Relaxed crystal structures

PtGe3 (Cmce), relaxed in r2SCAN:
{"group": "Cmce", "cell": {"a": 15.815, "b": 5.934, "c": 5.962}, "sites": [["Pt", "8d", 0.0922, 0, 0], ["Ge", "8f", 0, 0.1515, 0.3471], ["Ge", "16g", 0.1741, 0.3463, 0.161]]}
